Relaxed crystal structures

ScNiZn3Bi4 (P63/mmc), relaxed in r2SCAN+rVV10:
{"group": "P6_3/mmc", "cell": {"a": 4.482, "c": 23.023}, "sites": [["Sc", "2b", 0, 0, 0.25], ["Ni", "2a", 0, 0, 0], ["Zn", "2c", "1/3", "2/3", 0.25], ["Zn", "4e", 0, 0, 0.1105], ["Bi", "4f", "1/3", "2/3", 0.0458], ["Bi", "4f", "1/3", "2/3", 0.6689]]}

ScNiZn3Bi4 (R3m), relaxed in r2SCAN+rVV10:
{"group": "R3m", "cell": {"a": 8.661, "c": 10.996}, "sites": [["Sc", "3a", 0, 0, 0], ["Ni", "3a", 0, 0, 0.2298], ["Bi", "3a", 0, 0, 0.4599], ["Bi", "9b", 0.836, 0.164, 0.1733], ["Zn", "9b", 0.8145, 0.1855, 0.9227]]}

ScNiZn3Bi4 (R3m), relaxed in r2SCAN+rVV10:
{"group": "R3m", "cell": {"a": 4.196, "c": 41.694}, "sites": [["Bi", "3a", 0, 0, 0], ["Sc", "3a", 0, 0, 0.3735], ["Ni", "3a", 0, 0, 0.0706], ["Zn", "3a", 0, 0, 0.7485], ["Zn", "3a", 0, 0, 0.4397], ["Zn", "3a", 0, 0, 0.1285], ["Bi", "3a", 0, 0, 0.8304], ["Bi", "3a", 0, 0, 0.228], ["Bi", "3a", 0, 0, 0.6059]]}

ScNiZn3Bi4 (P3), relaxed in r2SCAN+rVV10:
{"group": "P3", "cell": {"a": 4.448, "c": 97.535}, "sites": [["Bi", "1a", 0, 0, 0], ["Bi", "1c", "2/3", "1/3", 0.0362], ["Bi", "1b", "1/3", "2/3", 0.0724], ["Bi", "1a", 0, 0, 0.1086], ["Bi", "1c", "2/3", "1/3", 0.1448], ["Bi", "1b", "1/3", "2/3", 0.181], ["Bi", "1a", 0, 0, 0.2172], ["Bi", "1c", "2/3", "1/3", 0.2533], ["Bi", "1b", "1/3", "2/3", 0.2887], ["Sc", "1b", "1/3", "2/3", 0.0177], ["Sc", "1a", 0, 0, 0.0544], ["Sc", "1c", "2/3", "1/3", 0.0907], ["Sc", "1b", "1/3", "2/3", 0.1269], ["Sc", "1a", 0, 0, 0.1631], ["Sc", "1c", "2/3", "1/3", 0.1993], ["Sc", "1b", "1/3", "2/3", 0.2355], ["Sc", "1a", 0, 0, 0.2719], ["Ni", "1a", 0, 0, 0.0274], ["Ni", "1c", "2/3", "1/3", 0.0636], ["Ni", "1b", "1/3", "2/3", 0.0998], ["Ni", "1a", 0, 0, 0.136], ["Ni", "1c", "2/3", "1/3", 0.1721], ["Ni", "1b", "1/3", "2/3", 0.2083], ["Ni", "1a", 0, 0, 0.2444], ["Ni", "1c", "2/3", "1/3", 0.2804], ["Zn", "3d", 0.3334, 0.0023, 0.3166], ["Zn", "3d", 0.6656, -0.0012, 0.342], ["Zn", "3d", 0.3331, -0.0007, 0.3668], ["Zn", "3d", 0.6661, -0.0008, 0.3917], ["Zn", "3d", 0.3331, -0.0005, 0.417], ["Zn", "3d", 0.6666, -0.0001, 0.4423], ["Zn", "3d", 0.3334, -0.0008, 0.4673], ["Zn", "3d", 0.675, 0.008, 0.4921], ["Bi", "1b", "1/3", "2/3", 0.5172], ["Bi", "1c", "2/3", "1/3", 0.5385], ["Bi", "1a", 0, 0, 0.5568], ["Bi", "1b", "1/3", "2/3", 0.5802], ["Bi", "1c", "2/3", "1/3", 0.5977], ["Bi", "1a", 0, 0, 0.6222], ["Bi", "1b", "1/3", "2/3", 0.6393], ["Bi", "1c", "2/3", "1/3", 0.6643], ["Bi", "1a", 0, 0, 0.6812], ["Bi", "1b", "1/3", "2/3", 0.7064], ["Bi", "1c", "2/3", "1/3", 0.7233], ["Bi", "1a", 0, 0, 0.7485], ["Bi", "1b", "1/3", "2/3", 0.7654], ["Bi", "1c", "2/3", "1/3", 0.7907], ["Bi", "1a", 0, 0, 0.8076], ["Bi", "1b", "1/3", "2/3", 0.8328], ["Bi", "1c", "2/3", "1/3", 0.8497], ["Bi", "1a", 0, 0, 0.8749], ["Bi", "1b", "1/3", "2/3", 0.8919], ["Bi", "1c", "2/3", "1/3", 0.9169], ["Bi", "1a", 0, 0, 0.9341], ["Bi", "1b", "1/3", "2/3", 0.9587], ["Bi", "1c", "2/3", "1/3", 0.9762]]}

ScNiZn3Bi4 (P3), relaxed in r2SCAN+rVV10:
{"group": "P3", "cell": {"a": 4.467, "c": 97.086}, "sites": [["Bi", "1a", 0, 0, 0], ["Bi", "1c", "2/3", "1/3", 0.033], ["Bi", "1b", "1/3", "2/3", 0.0666], ["Bi", "1a", 0, 0, 0.1003], ["Bi", "1c", "2/3", "1/3", 0.134], ["Bi", "1b", "1/3", "2/3", 0.1677], ["Bi", "1a", 0, 0, 0.2012], ["Bi", "1c", "2/3", "1/3", 0.2373], ["Sc", "1b", "1/3", "2/3", 0.0163], ["Sc", "1a", 0, 0, 0.0497], ["Sc", "1c", "2/3", "1/3", 0.0834], ["Sc", "1b", "1/3", "2/3", 0.1171], ["Sc", "1a", 0, 0, 0.1508], ["Sc", "1c", "2/3", "1/3", 0.1845], ["Sc", "1b", "1/3", "2/3", 0.2187], ["Sc", "1a", 0, 0, 0.2562], ["Ni", "1a", 0, 0, 0.2285], ["Ni", "1c", "2/3", "1/3", 0.2644], ["Ni", "1b", "1/3", "2/3", 0.2653], ["Zn", "3d", 0.3259, 0.0045, 0.2845], ["Ni", "1a", 0, 0, 0.3068], ["Zn", "1b", "1/3", "2/3", 0.307], ["Zn", "1c", "2/3", "1/3", 0.3069], ["Zn", "3d", 0.3326, 0.0052, 0.3292], ["Ni", "1c", "2/3", "1/3", 0.3515], ["Zn", "1a", 0, 0, 0.3518], ["Zn", "1b", "1/3", "2/3", 0.3509], ["Zn", "3d", 0.3392, -0.0006, 0.3735], ["Ni", "1b", "1/3", "2/3", 0.3957], ["Zn", "1a", 0, 0, 0.3953], ["Zn", "1c", "2/3", "1/3", 0.3962], ["Zn", "3d", 0.3263, -0.0069, 0.4179], ["Ni", "1a", 0, 0, 0.4403], ["Zn", "1b", "1/3", "2/3", 0.4406], ["Zn", "1c", "2/3", "1/3", 0.4396], ["Zn", "3d", 0.3289, 0.004, 0.4626], ["Ni", "1c", "2/3", "1/3", 0.483], ["Zn", "1b", "1/3", "2/3", 0.4844], ["Bi", "1a", 0, 0, 0.4977], ["Bi", "1b", "1/3", "2/3", 0.5215], ["Bi", "1c", "2/3", "1/3", 0.5407], ["Bi", "1a", 0, 0, 0.5608], ["Bi", "1b", "1/3", "2/3", 0.5822], ["Bi", "1c", "2/3", "1/3", 0.6007], ["Bi", "1a", 0, 0, 0.6238], ["Bi", "1b", "1/3", "2/3", 0.6414], ["Bi", "1c", "2/3", "1/3", 0.6657], ["Bi", "1a", 0, 0, 0.6829], ["Bi", "1b", "1/3", "2/3", 0.7077], ["Bi", "1c", "2/3", "1/3", 0.7247], ["Bi", "1a", 0, 0, 0.7497], ["Bi", "1b", "1/3", "2/3", 0.7666], ["Bi", "1c", "2/3", "1/3", 0.7917], ["Bi", "1a", 0, 0, 0.8086], ["Bi", "1b", "1/3", "2/3", 0.8336], ["Bi", "1c", "2/3", "1/3", 0.8506], ["Bi", "1a", 0, 0, 0.8755], ["Bi", "1b", "1/3", "2/3", 0.8926], ["Bi", "1c", "2/3", "1/3", 0.9174], ["Bi", "1a", 0, 0, 0.9347], ["Bi", "1b", "1/3", "2/3", 0.9587], ["Bi", "1c", "2/3", "1/3", 0.9768]]}

ScNiZn3Bi4 (Pm), relaxed in r2SCAN+rVV10:
{"group": "Pm", "cell": {"a": 4.558, "b": 4.291, "c": 85.861, "beta": 89.63}, "sites": [["Sc", "1a", 0.417, 0, 0], ["Bi", "1b", 0.9172, 0.5, -0.0013], ["Bi", "1a", 0.4129, 0, 0.0342], ["Sc", "1b", 0.9125, 0.5, 0.0336], ["Sc", "1a", 0.4092, 0, 0.0684], ["Bi", "1b", 0.909, 0.5, 0.0683], ["Bi", "1a", 0.4046, 0, 0.1027], ["Sc", "1b", 0.9046, 0.5, 0.1027], ["Sc", "1a", 0.4003, 0, 0.1369], ["Bi", "1b", 0.9001, 0.5, 0.1372], ["Bi", "1a", 0.3966, 0, 0.1712], ["Sc", "1b", 0.8973, 0.5, 0.1718], ["Sc", "1a", 0.3867, 0, 0.2049], ["Bi", "1b", 0.8914, 0.5, 0.2065], ["Bi", "1a", 0.4293, 0, 0.2396], ["Sc", "1b", 0.9231, 0.5, 0.2415], ["Ni", "1a", 1.0837, 0, 0.2639], ["Zn", "1b", 0.3846, 0.5, 0.2641], ["Zn", "1a", 0.5874, 0, 0.2772], ["Zn", "1b", 0.896, 0.5, 0.2767], ["Zn", "1a", 0.095, 0, 0.2927], ["Ni", "1b", 0.4023, 0.5, 0.2928], ["Zn", "1a", 0.5758, 0, 0.3078], ["Zn", "1b", 0.9018, 0.5, 0.307], ["Ni", "1a", 0.072, 0, 0.3223], ["Zn", "1b", 0.3816, 0.5, 0.3226], ["Zn", "1a", 0.5702, 0, 0.3373], ["Zn", "1b", 0.8956, 0.5, 0.3374], ["Zn", "1a", 0.0846, 0, 0.3521], ["Ni", "1b", 0.394, 0.5, 0.3524], ["Zn", "1a", 0.5675, 0, 0.3673], ["Zn", "1b", 0.8935, 0.5, 0.3669], ["Ni", "1a", 0.0676, 0, 0.3819], ["Zn", "1b", 0.3761, 0.5, 0.3822], ["Zn", "1a", 0.5666, 0, 0.3968], ["Zn", "1b", 0.8911, 0.5, 0.397], ["Zn", "1a", 0.0806, 0, 0.4116], ["Ni", "1b", 0.3909, 0.5, 0.4121], ["Zn", "1a", 0.563, 0, 0.4269], ["Zn", "1b", 0.8899, 0.5, 0.4266], ["Ni", "1a", 0.065, 0, 0.4413], ["Zn", "1b", 0.3693, 0.5, 0.442], ["Zn", "1a", 0.564, 0, 0.4563], ["Zn", "1b", 0.8812, 0.5, 0.4569], ["Zn", "1a", 0.0771, 0, 0.4708], ["Ni", "1b", 0.3765, 0.5, 0.472], ["Zn", "1a", 0.5384, 0, 0.4859], ["Zn", "1b", 0.8808, 0.5, 0.4867], ["Bi", "1a", 0.7423, 0, 0.5155], ["Bi", "1b", 0.2464, 0.5, 0.5199], ["Bi", "1a", 0.6814, 0, 0.56], ["Bi", "1b", 0.1833, 0.5, 0.555], ["Bi", "1a", 0.6959, 0, 0.5948], ["Bi", "1b", 0.1972, 0.5, 0.6002], ["Bi", "1a", 0.6891, 0, 0.6405], ["Bi", "1b", 0.1899, 0.5, 0.635], ["Bi", "1a", 0.6862, 0, 0.6753], ["Bi", "1b", 0.1853, 0.5, 0.6808], ["Bi", "1a", 0.6802, 0, 0.7211], ["Bi", "1b", 0.1809, 0.5, 0.7155], ["Bi", "1a", 0.6765, 0, 0.7559], ["Bi", "1b", 0.1763, 0.5, 0.7614], ["Bi", "1a", 0.6721, 0, 0.8017], ["Bi", "1b", 0.1732, 0.5, 0.7962], ["Bi", "1a", 0.67, 0, 0.8365], ["Bi", "1b", 0.1655, 0.5, 0.8419], ["Bi", "1a", 0.6431, 0, 0.882], ["Bi", "1b", 0.1575, 0.5, 0.8768], ["Bi", "1a", 0.6255, 0, 0.917], ["Bi", "1b", 1.1013, 0.5, 0.9216], ["Bi", "1a", 0.5137, 0, 0.9645], ["Bi", "1b", 1.0577, 0.5, 0.9568]]}

ScNiZn3Bi4 (P1), relaxed in r2SCAN+rVV10:
{"group": "P1", "cell": {"a": 4.456, "b": 4.458, "c": 97.782, "alpha": 89.39, "beta": 90.77, "gamma": 119.93}, "sites": [["Bi", "1a", 0, 0, 0], ["Bi", "1a", 0.6747, 0.3291, 0.0329], ["Bi", "1a", 0.3489, 0.658, 0.0664], ["Bi", "1a", 0.0234, -0.0128, 0.0996], ["Bi", "1a", 0.6988, 0.3165, 0.1353], ["Bi", "1a", 0.3742, 0.6456, 0.1716], ["Bi", "1a", 0.0489, -0.0253, 0.2056], ["Bi", "1a", 0.7239, 0.3048, 0.2392], ["Bi", "1a", 0.3976, 0.6334, 0.2723], ["Sc", "1a", 0.3395, 0.6656, 0.0161], ["Sc", "1a", 0.0106, -0.007, 0.0494], ["Sc", "1a", 0.6858, 0.3225, 0.0828], ["Sc", "1a", 0.3612, 0.6519, 0.1168], ["Sc", "1a", 0.0366, -0.0191, 0.1536], ["Sc", "1a", 0.7117, 0.3098, 0.1896], ["Sc", "1a", 0.3863, 0.6394, 0.2226], ["Sc", "1a", 0.0615, -0.0302, 0.2557], ["Ni", "1a", 0.0302, -0.016, 0.1269], ["Ni", "1a", 0.7054, 0.3132, 0.1627], ["Ni", "1a", 0.3539, 0.486, 0.298], ["Zn", "1a", -0.3101, 0.1614, 0.2956], ["Zn", "1a", 1.0198, 0.8258, 0.2931], ["Zn", "1a", 0.3578, 0.8181, 0.3184], ["Zn", "1a", -0.2983, 0.4898, 0.3181], ["Zn", "1a", 0.0285, 0.1447, 0.3181], ["Zn", "1a", 0.7054, 1.1512, 0.3403], ["Ni", "1a", 0.0369, -0.1827, 0.3402], ["Zn", "1a", 0.371, 0.4818, 0.3406], ["Zn", "1a", 0.3725, 0.8165, 0.3622], ["Zn", "1a", -0.2846, 0.4888, 0.3626], ["Zn", "1a", 0.0451, 0.1468, 0.3627], ["Ni", "1a", 0.3854, 0.4871, 0.3837], ["Zn", "1a", -0.2928, 0.1429, 0.3846], ["Zn", "1a", 1.0589, 0.8158, 0.3852], ["Ni", "1a", 0.3916, 0.8425, 0.4069], ["Zn", "1a", -0.2868, 0.5084, 0.406], ["Zn", "1a", 0.0644, 0.1871, 0.4054], ["Zn", "1a", 0.0618, 0.8474, 0.4279], ["Zn", "1a", -0.2681, 0.1757, 0.428], ["Zn", "1a", 0.3896, 0.5061, 0.4284], ["Zn", "1a", 0.3987, 0.8417, 0.4502], ["Zn", "1a", -0.2675, 0.5071, 0.4502], ["Ni", "1a", 0.0643, 0.1733, 0.4502], ["Zn", "1a", 0.0634, 0.8415, 0.4723], ["Zn", "1a", -0.2549, 0.1755, 0.4724], ["Zn", "1a", 0.3969, 0.4935, 0.4724], ["Ni", "1a", 0.4048, 0.8353, 0.492], ["Zn", "1a", -0.2601, 0.5016, 0.4958], ["Zn", "1a", 0.0733, 0.1675, 0.4981], ["Bi", "1a", 0.4102, 0.8316, 0.5173], ["Bi", "1a", 0.7513, 0.4957, 0.5417], ["Bi", "1a", 0.0888, 0.1602, 0.5588], ["Bi", "1a", 0.4288, 0.8236, 0.5838], ["Bi", "1a", 0.7662, 0.4881, 0.6007], ["Bi", "1a", 0.1056, 0.1512, 0.6257], ["Bi", "1a", 0.4431, 0.8158, 0.6425], ["Bi", "1a", 0.7821, 0.4788, 0.6675], ["Bi", "1a", 0.1198, 0.1435, 0.6843], ["Bi", "1a", 0.458, 0.806, 0.7094], ["Bi", "1a", 0.7961, 0.4709, 0.7261], ["Bi", "1a", 0.1328, 0.1326, 0.7512], ["Bi", "1a", 0.4716, 0.7979, 0.768], ["Bi", "1a", 0.8055, 0.4581, 0.793], ["Bi", "1a", 0.1458, 0.1242, 0.8098], ["Bi", "1a", 0.4734, 0.781, 0.8347], ["Bi", "1a", 0.8167, 0.4487, 0.8517], ["Bi", "1a", 0.1315, 0.0987, 0.8764], ["Bi", "1a", 0.48, 0.7691, 0.8934], ["Bi", "1a", 0.7728, 0.408, 0.9178], ["Bi", "1a", 0.129, 0.0823, 0.9352], ["Bi", "1a", 0.3955, 0.7084, 0.9589], ["Bi", "1a", 0.7593, 0.3864, 0.977]]}

ScNiZn3Bi4 (Pm), relaxed in r2SCAN+rVV10:
{"group": "Pm", "cell": {"a": 4.573, "b": 4.271, "c": 83.994, "beta": 89.05}, "sites": [["Sc", "1a", 0.417, 0, 0], ["Bi", "1b", 0.9145, 0.5, 0.9976], ["Bi", "1a", 0.3906, 0, 0.0343], ["Sc", "1b", 0.892, 0.5, 0.0338], ["Sc", "1a", 0.3785, 0, 0.0694], ["Bi", "1b", 0.8785, 0.5, 0.069], ["Bi", "1a", 0.3674, 0, 0.1043], ["Sc", "1b", 0.8674, 0.5, 0.1043], ["Sc", "1a", 0.3566, 0, 0.1393], ["Bi", "1b", 0.8564, 0.5, 0.1396], ["Bi", "1a", 0.3465, 0, 0.1743], ["Sc", "1b", 0.8473, 0.5, 0.1749], ["Sc", "1a", 0.3305, 0, 0.2088], ["Bi", "1b", 0.8349, 0.5, 0.2104], ["Bi", "1a", 0.3689, 0, 0.2442], ["Sc", "1b", 0.8629, 0.5, 0.2462], ["Ni", "1a", 0.0208, 0, 0.2691], ["Zn", "1b", 0.321, 0.5, 0.2692], ["Zn", "1a", 0.5223, 0, 0.2826], ["Zn", "1b", 0.8301, 0.5, 0.2821], ["Zn", "1a", 0.0271, 0, 0.2985], ["Ni", "1b", 0.3333, 0.5, 0.2986], ["Zn", "1a", 0.5038, 0, 0.3139], ["Zn", "1b", 0.829, 0.5, 0.313], ["Ni", "1a", -0.0024, 0, 0.3288], ["Zn", "1b", 0.3053, 0.5, 0.329], ["Zn", "1a", 0.4929, 0, 0.344], ["Zn", "1b", 0.8174, 0.5, 0.3441], ["Zn", "1a", 0.0046, 0, 0.3592], ["Ni", "1b", 0.3134, 0.5, 0.3595], ["Zn", "1a", 0.4843, 0, 0.3748], ["Zn", "1b", 0.8107, 0.5, 0.3744], ["Ni", "1a", -0.0178, 0, 0.3896], ["Zn", "1b", 0.29, 0.5, 0.39], ["Zn", "1a", 0.4792, 0, 0.4049], ["Zn", "1b", 0.8037, 0.5, 0.4053], ["Zn", "1a", -0.0083, 0, 0.42], ["Ni", "1b", 0.3024, 0.5, 0.4207], ["Zn", "1a", 0.4706, 0, 0.4357], ["Zn", "1b", 0.8014, 0.5, 0.4355], ["Ni", "1a", -0.0292, 0, 0.4503], ["Zn", "1b", 0.2814, 0.5, 0.4515], ["Zn", "1a", 0.4741, 0, 0.4658], ["Zn", "1b", 0.7961, 0.5, 0.4663], ["Zn", "1a", -0.0069, 0, 0.4808], ["Ni", "1b", 0.2937, 0.5, 0.4831], ["Zn", "1a", 0.481, 0, 0.4963], ["Zn", "1b", 0.7944, 0.5, 0.4962], ["Bi", "1a", 0.7292, 0, 0.5311], ["Bi", "1b", 0.2627, 0.5, 0.5182], ["Bi", "1a", 0.4892, 0, 0.5682], ["Bi", "1b", -0.0142, 0.5, 0.5597], ["Bi", "1b", 0.9899, 0.5, 0.6015], ["Bi", "1a", 0.5145, 0, 0.6081], ["Bi", "1b", 0.9957, 0.5, 0.6387], ["Bi", "1a", 0.4573, 0, 0.6466], ["Bi", "1a", 0.954, 0, 0.6808], ["Bi", "1b", 0.4167, 0.5, 0.6887], ["Bi", "1a", 0.9042, 0, 0.7179], ["Bi", "1b", 0.4345, 0.5, 0.7255], ["Bi", "1b", 0.9232, 0.5, 0.7603], ["Bi", "1a", 0.3845, 0, 0.7682], ["Bi", "1b", 0.8787, 0.5, 0.7972], ["Bi", "1a", 0.4125, 0, 0.805], ["Bi", "1a", 0.9018, 0, 0.8397], ["Bi", "1b", 0.3626, 0.5, 0.8476], ["Bi", "1a", 0.8508, 0, 0.8764], ["Bi", "1b", 0.3846, 0.5, 0.8844], ["Bi", "1b", 0.8567, 0.5, 0.9198], ["Bi", "1a", 0.313, 0, 0.9262], ["Bi", "1b", 0.7881, 0.5, 0.9571], ["Bi", "1a", 0.3246, 0, 0.963]]}

ScNiZn3Bi4 (P1), relaxed in r2SCAN+rVV10:
{"group": "P1", "cell": {"a": 4.438, "b": 4.443, "c": 99.281, "alpha": 90.38, "beta": 88.69, "gamma": 119.83}, "sites": [["Bi", "1a", 0, 0, 0], ["Bi", "1a", 0.6471, 0.3281, 0.0341], ["Bi", "1a", 0.2947, 0.6561, 0.0673], ["Bi", "1a", 0.9424, -0.016, 0.1001], ["Bi", "1a", 0.5885, 0.3121, 0.1355], ["Bi", "1a", 0.2356, 0.64, 0.1693], ["Bi", "1a", 0.883, -0.0319, 0.2025], ["Bi", "1a", 0.53, 0.2959, 0.2357], ["Bi", "1a", 0.1781, 0.6232, 0.2685], ["Sc", "1a", 0.3229, 0.6642, 0.0181], ["Sc", "1a", 0.9708, -0.0079, 0.0509], ["Sc", "1a", 0.6186, 0.3201, 0.0837], ["Sc", "1a", 0.266, 0.6477, 0.1171], ["Sc", "1a", 0.9116, -0.024, 0.1533], ["Sc", "1a", 0.5593, 0.3041, 0.1861], ["Sc", "1a", 0.2068, 0.6322, 0.2191], ["Sc", "1a", 0.8542, -0.0394, 0.2519], ["Ni", "1a", 0.9268, -0.0205, 0.1271], ["Ni", "1a", 0.2929, 0.7169, 0.2939], ["Zn", "1a", 0.9591, 0.0464, 0.2889], ["Zn", "1a", 0.6243, 0.3824, 0.2917], ["Zn", "1a", 0.2831, 0.0635, 0.3136], ["Zn", "1a", 0.9571, 0.3974, 0.3147], ["Zn", "1a", 0.6247, 0.7358, 0.314], ["Ni", "1a", 0.9462, 0.0626, 0.3352], ["Zn", "1a", 0.6022, 0.3927, 0.3361], ["Zn", "1a", 0.2806, 0.7435, 0.3369], ["Ni", "1a", 0.2908, 0.0622, 0.3582], ["Zn", "1a", 0.9584, 0.382, 0.3569], ["Zn", "1a", 0.6371, 0.7352, 0.3574], ["Zn", "1a", 0.9556, 0.0656, 0.3799], ["Zn", "1a", 0.6208, 0.3952, 0.3789], ["Zn", "1a", 0.284, 0.7308, 0.3793], ["Zn", "1a", 0.2869, 0.0789, 0.4018], ["Ni", "1a", 0.9417, 0.403, 0.4004], ["Zn", "1a", 0.6119, 0.7279, 0.4015], ["Zn", "1a", 0.9067, 0.0746, 0.4225], ["Ni", "1a", 0.5768, 0.3983, 0.4234], ["Zn", "1a", 0.2307, 0.722, 0.4221], ["Zn", "1a", 0.2353, 0.0677, 0.4445], ["Zn", "1a", 0.8971, 0.4045, 0.4451], ["Zn", "1a", 0.5604, 0.7311, 0.4442], ["Zn", "1a", 0.8983, 0.0679, 0.4664], ["Zn", "1a", 0.56, 0.3984, 0.4674], ["Ni", "1a", 0.2296, 0.7359, 0.4659], ["Ni", "1a", 0.5761, 0.7545, 0.4865], ["Zn", "1a", 0.2484, 0.0804, 0.4904], ["Zn", "1a", 0.9235, 0.4244, 0.4889], ["Bi", "1a", 0.6226, 0.7682, 0.5112], ["Bi", "1a", 0.9367, 0.4241, 0.534], ["Bi", "1a", 0.2629, 0.0895, 0.5513], ["Bi", "1a", 0.5786, 0.7481, 0.5755], ["Bi", "1a", 0.9036, 0.413, 0.5924], ["Bi", "1a", 0.2207, 0.0725, 0.617], ["Bi", "1a", 0.545, 0.7368, 0.6337], ["Bi", "1a", 0.8632, 0.3977, 0.6584], ["Bi", "1a", 0.1872, 0.0616, 0.675], ["Bi", "1a", 0.5059, 0.723, 0.6998], ["Bi", "1a", 0.8298, 0.3868, 0.7164], ["Bi", "1a", 0.1487, 0.0484, 0.7412], ["Bi", "1a", 0.4725, 0.7122, 0.7578], ["Bi", "1a", 0.7916, 0.3739, 0.7825], ["Bi", "1a", 0.1154, 0.0376, 0.7991], ["Bi", "1a", 0.4346, 0.6993, 0.8239], ["Bi", "1a", 0.7584, 0.363, 0.8404], ["Bi", "1a", 0.0777, 0.0247, 0.8651], ["Bi", "1a", 0.4015, 0.6884, 0.8817], ["Bi", "1a", 0.7205, 0.3499, 0.9063], ["Bi", "1a", 0.0445, 0.0137, 0.9229], ["Bi", "1a", 0.3626, 0.6746, 0.9476], ["Bi", "1a", 0.6867, 0.3383, 0.9638], ["Zn", "1a", 0.6715, 0.3353, 0.9916]]}

ScNiZn3Bi4 (P21/m), relaxed in r2SCAN+rVV10:
{"group": "P2_1/m", "cell": {"a": 8.655, "b": 4.146, "c": 23.092, "beta": 92.23}, "sites": [["Sc", "2e", 0.0624, 0.25, 0.348], ["Sc", "2e", 0.5805, 0.25, 0.2962], ["Ni", "2e", 0.0974, 0.25, 0.5819], ["Ni", "2e", 0.3977, 0.25, 0.6139], ["Zn", "2e", 0.2759, 0.25, 0.5052], ["Zn", "2e", 0.4374, 0.25, 0.4088], ["Zn", "2e", 0.56, 0.25, 0.525], ["Zn", "2e", 0.7414, 0.25, 0.4127], ["Zn", "2e", 0.8258, 0.25, 0.5655], ["Zn", "2e", 0.9973, 0.25, 0.4686], ["Bi", "2e", 0.0612, 0.25, 0.2073], ["Bi", "2e", 0.1012, 0.25, 0.9659], ["Bi", "2e", 0.168, 0.25, 0.6942], ["Bi", "2e", 0.4199, 0.25, 0.0359], ["Bi", "2e", 0.4658, 0.25, 0.8065], ["Bi", "2e", 0.6727, 0.25, 0.6779], ["Bi", "2e", 0.7548, 0.25, 0.1317], ["Bi", "2e", 0.7895, 0.25, 0.8677]]}
